Relaxed structures: Fm-3m ScSb(100) on I41/a BaMoO4(001)

9 cells of ScSb(100) on 5 of BaMoO4(001), with [01-1] along [120]; the film is strained by +0.3% and +0.3% in the plane and +0.1% along its normal. The learned potential PET-MAD placed the film on the substrate, for up to three pairs of terminations. DFT then relaxed up to 6 Å on each side of the interface, with the rest of the substrate held and the rest of the film rigid, and the same atoms of each slab alone.

The interface (30 Ba, 30 Mo, 120 O, 36 Sb and 36 Sc atoms), relaxed in r2SCAN+rVV10:
252
Lattice="5.5882 11.1764 0 -11.1764 5.5882 0 0 0 43.2" pbc="T T F"
O -1.234 2.029 7.104
O -4.369 3.564 7.103
O 1.219 3.564 7.103
O -6.822 7.617 7.104
O -1.234 7.617 7.104
O -4.369 9.153 7.103
O 1.219 9.152 7.103
O -6.823 13.205 7.104
O -1.234 13.205 7.104
O -4.369 14.741 7.103
Ba -8.383 5.587 8.04
Ba -2.795 5.587 8.04
Ba 2.793 5.587 8.04
Ba -2.795 11.176 8.04
Ba 2.793 11.176 8.04
Mo -0.004 2.792 8.095
Mo -5.592 8.38 8.095
Mo -0.004 8.38 8.095
Mo -5.592 13.969 8.095
Mo -0.004 13.969 8.095
O -6.371 4.098 9.042
O -0.783 4.098 9.042
O -10.397 7.07 9.033
O -4.809 7.07 9.033
O 0.779 7.07 9.033
O -6.371 9.687 9.042
O -0.783 9.687 9.042
O 4.805 9.687 9.042
O -4.809 12.658 9.033
O 0.779 12.658 9.033
O -2.094 1.492 10.205
O -3.496 4.094 10.205
O -7.682 7.081 10.205
O -2.094 7.08 10.205
O 3.495 7.081 10.205
O -9.084 9.682 10.205
O -3.496 9.682 10.205
O 2.093 9.682 10.205
O -2.093 12.669 10.205
O -3.495 15.271 10.205
Ba -0.001 0.001 11.185
Mo -2.794 2.794 11.188
Ba -5.589 5.589 11.185
Ba -0.001 5.589 11.185
Mo -8.382 8.382 11.188
Mo -2.794 8.382 11.188
Mo 2.795 8.382 11.188
Ba -5.589 11.177 11.185
Ba -0.001 11.177 11.185
Mo -2.794 13.97 11.188
O -4.093 2.102 12.178
O -1.496 3.486 12.178
O -9.681 7.69 12.178
O -4.093 7.69 12.178
O 1.495 7.69 12.178
O -7.084 9.074 12.178
O -1.496 9.074 12.178
O 4.093 9.074 12.178
O -4.093 13.279 12.178
O -1.495 14.663 12.178
O -9.681 4.896 13.349
O -4.093 4.896 13.349
O 1.496 4.896 13.349
O -7.084 6.28 13.349
O -1.496 6.28 13.349
O -4.093 10.484 13.349
O 1.496 10.484 13.349
O -7.084 11.868 13.349
O -1.495 11.869 13.349
O 4.093 11.869 13.349
Ba -5.588 2.794 14.342
Ba 0 2.794 14.342
Mo -8.382 5.588 14.342
Mo -2.794 5.588 14.342
Mo 2.794 5.588 14.342
Ba -5.588 8.382 14.342
Ba 0 8.382 14.342
Mo -2.794 11.176 14.342
Mo 2.794 11.176 14.342
Ba -5.588 13.97 14.342
O -7.69 4.29 15.334
O -2.102 4.29 15.334
O -9.074 6.887 15.334
O -3.486 6.887 15.334
O 2.102 6.887 15.334
O -7.69 9.878 15.334
O -2.102 9.878 15.334
O 3.486 9.878 15.334
O -3.486 12.475 15.334
O 2.102 12.475 15.334
O -0.692 1.299 16.506
O -4.896 4.29 16.506
O 0.692 4.29 16.506
O -6.28 6.887 16.506
O -0.692 6.887 16.506
O -4.896 9.878 16.506
O 0.692 9.878 16.506
O -6.28 12.475 16.506
O -0.692 12.475 16.506
O -4.896 15.466 16.506
Mo 0 0 17.498
Ba -2.794 2.794 17.498
Mo -5.588 5.588 17.498
Mo 0 5.588 17.498
Ba -8.382 8.382 17.498
Ba -2.794 8.382 17.498
Ba 2.794 8.382 17.498
Mo -5.588 11.176 17.498
Mo 0 11.176 17.498
Ba -2.794 13.97 17.498
O -6.887 4.896 18.491
O -1.299 4.896 18.491
O -9.878 6.28 18.491
O -4.29 6.28 18.491
O 1.299 6.28 18.491
O -6.887 10.484 18.491
O -1.299 10.484 18.491
O 4.29 10.484 18.491
O -4.29 11.868 18.491
O 1.299 11.869 18.491
O -1.299 2.102 19.662
O -4.29 3.486 19.662
O 1.299 3.486 19.662
O -6.887 7.69 19.662
O -1.299 7.69 19.662
O -4.29 9.074 19.662
O 1.299 9.074 19.662
O -6.887 13.279 19.662
O -1.299 13.279 19.662
O -4.29 14.663 19.662
Mo -0.011 2.81 20.631
Mo -5.568 8.338 20.624
Ba -8.341 11.148 20.629
Mo -5.617 2.853 20.658
Ba -8.485 5.539 20.688
Ba -2.746 5.663 20.718
Mo 0.006 8.398 20.656
Ba -2.764 11.201 20.717
Ba 2.78 11.204 20.67
Mo -5.584 13.933 20.665
O 0.638 1.481 21.596
O -6.436 4.122 21.605
O 0.755 7.094 21.593
O -6.237 9.663 21.557
O -0.672 9.72 21.626
O -4.915 12.564 21.583
O 0.609 12.698 21.642
O -6.337 15.249 21.589
O -0.61 4.125 21.652
O -4.972 7.038 21.68
O -3.843 4.035 22.475
O -7.567 12.657 22.607
O 2.09 9.688 22.789
O -3.916 14.851 22.84
O -2.226 1.552 22.947
O -1.667 7.253 23.036
O -2.078 12.729 23.112
O -3.619 9.213 23.386
O -8.329 9.782 23.355
O -8.584 6.895 23.537
Mo -2.979 3.017 23.644
Mo 3.136 8.475 23.581
Ba 0.415 5.647 23.837
Ba -5.818 10.727 23.846
Ba 0.14 11.28 23.849
Ba 0.099 0.247 23.863
Ba -5.84 5.663 23.888
Mo -3.191 13.762 24.017
O -1.753 4.032 24.299
Mo -2.517 8.182 24.278
O 4.548 9.191 24.274
Mo -8.456 8.4 24.501
O -4.227 2.546 24.882
O -4.356 12.662 24.855
O -3.329 6.658 24.988
O 2.267 7.755 24.975
O -6.664 8.114 25.008
O -1.202 9.288 24.957
O -2.412 15.043 25.031
O 1.096 3.481 25.144
Sc -4.498 2.402 27.014
Sc -2.917 6.155 26.959
Sc 2.664 7.917 27.036
Sb -3.838 9.077 27.036
Sc -0.982 9.592 27.033
Sb 1.86 10.727 26.992
Sb -7.399 10.82 27.029
Sc -4.533 11.992 27.049
Sb -1.656 12.466 27.033
Sb -9.299 6.763 27.086
Sb -0.059 6.785 27.125
Sc -6.558 7.99 27.075
Sc -2.644 15.237 27.12
Sb -1.791 3.298 27.219
Sc 1.011 3.989 27.156
Sb -5.577 5.158 27.208
Sb -5.628 14.638 27.177
Sc -1.027 0.531 27.503
Sc 0.01 6.965 30.032
Sc -3.698 8.874 30.005
Sc -7.428 10.734 30.001
Sc 1.84 10.705 30.013
Sb -4.625 11.678 30.032
Sc -1.808 12.566 30.002
Sb -4.628 2.336 30.067
Sc -1.855 3.302 30.097
Sb -8.34 4.173 30.105
Sb 0.981 4.173 30.118
Sc -5.556 5.132 30.078
Sb -2.792 6.091 30.055
Sc -9.24 6.989 30.053
Sb -6.486 7.943 30.074
Sb 2.796 7.927 30.062
Sb -0.911 9.757 30.051
Sc -5.562 14.445 30.07
Sb -0.913 0.486 30.229
Sc -0.906 0.474 33.049
Sc -4.631 2.336 33.049
Sb -1.84 3.27 32.96
Sc -8.357 4.199 33.049
Sc 0.957 4.199 33.049
Sb -5.565 5.132 32.96
Sc -2.769 6.062 33.049
Sb -9.29 6.995 32.96
Sb 0.023 6.995 32.96
Sc -6.494 7.925 33.049
Sc 2.82 7.925 33.049
Sb -3.702 8.858 32.96
Sc -0.906 9.787 33.049
Sb -7.428 10.721 32.96
Sb 1.886 10.721 32.96
Sc -4.631 11.65 33.049
Sb -1.84 12.583 32.96
Sb -5.565 14.446 32.96
Sc -1.84 3.274 35.785
Sc -5.566 5.136 35.785
Sc -9.291 6.999 35.785
Sc 0.022 6.999 35.785
Sc -3.703 8.862 35.785
Sc -7.428 10.725 35.785
Sc 1.885 10.725 35.785
Sc -1.84 12.587 35.785
Sc -5.566 14.45 35.785
Sb -0.907 0.478 36.079
Sb -4.633 2.341 36.079
Sb -8.358 4.203 36.079
Sb 0.955 4.203 36.079
Sb -2.77 6.066 36.079
Sb -6.496 7.929 36.079
Sb 2.818 7.929 36.079
Sb -0.907 9.791 36.079
Sb -4.633 11.654 36.079

The strained slab of Fm-3m ScSb(100) alone (36 Sb and 36 Sc atoms), relaxed in r2SCAN+rVV10:
72
Lattice="5.5882 11.1764 0 -11.1764 5.5882 0 0 0 22.4" pbc="T T F"
Sb -1.845 3.278 6.681
Sb -5.57 5.141 6.681
Sb -9.296 7.004 6.681
Sb 0.018 7.004 6.681
Sb -3.707 8.867 6.681
Sb -7.433 10.729 6.681
Sb 1.881 10.729 6.681
Sb -1.845 12.592 6.681
Sb -5.57 14.455 6.681
Sc -0.913 0.484 6.95
Sc -4.639 2.347 6.95
Sc -8.364 4.21 6.95
Sc 0.949 4.21 6.95
Sc -2.776 6.073 6.95
Sc -6.502 7.935 6.95
Sc 2.812 7.935 6.95
Sc -0.914 9.798 6.95
Sc -4.639 11.661 6.95
Sc -1.844 3.275 9.674
Sc -5.57 5.138 9.674
Sc -9.295 7.001 9.674
Sc 0.018 7 9.674
Sc -3.707 8.863 9.674
Sc -7.433 10.726 9.674
Sc 1.881 10.726 9.674
Sc -1.844 12.589 9.674
Sc -5.57 14.451 9.674
Sb -0.913 0.481 9.794
Sb -4.639 2.344 9.794
Sb -8.364 4.206 9.794
Sb 0.95 4.206 9.794
Sb -2.776 6.069 9.794
Sb -6.501 7.932 9.794
Sb 2.812 7.932 9.794
Sb -0.913 9.795 9.794
Sb -4.639 11.657 9.794
Sb -1.844 3.27 12.626
Sb -5.57 5.133 12.626
Sb -9.295 6.996 12.626
Sb 0.018 6.996 12.626
Sb -3.707 8.858 12.626
Sb -7.432 10.721 12.626
Sb 1.881 10.721 12.626
Sb -1.844 12.584 12.626
Sb -5.57 14.447 12.626
Sc -0.911 0.474 12.715
Sc -4.636 2.337 12.715
Sc -8.361 4.2 12.715
Sc 0.952 4.2 12.715
Sc -2.773 6.063 12.715
Sc -6.499 7.925 12.715
Sc 2.815 7.925 12.715
Sc -0.91 9.788 12.715
Sc -4.636 11.651 12.715
Sc -1.845 3.274 15.451
Sc -5.57 5.137 15.451
Sc -9.296 7 15.451
Sc 0.018 7 15.451
Sc -3.708 8.863 15.451
Sc -7.433 10.725 15.451
Sc 1.881 10.725 15.451
Sc -1.845 12.588 15.451
Sc -5.57 14.451 15.451
Sb -0.912 0.478 15.745
Sb -4.637 2.341 15.745
Sb -8.363 4.204 15.745
Sb 0.951 4.204 15.745
Sb -2.775 6.067 15.745
Sb -6.5 7.929 15.745
Sb 2.814 7.929 15.745
Sb -0.912 9.792 15.745
Sb -4.637 11.655 15.745
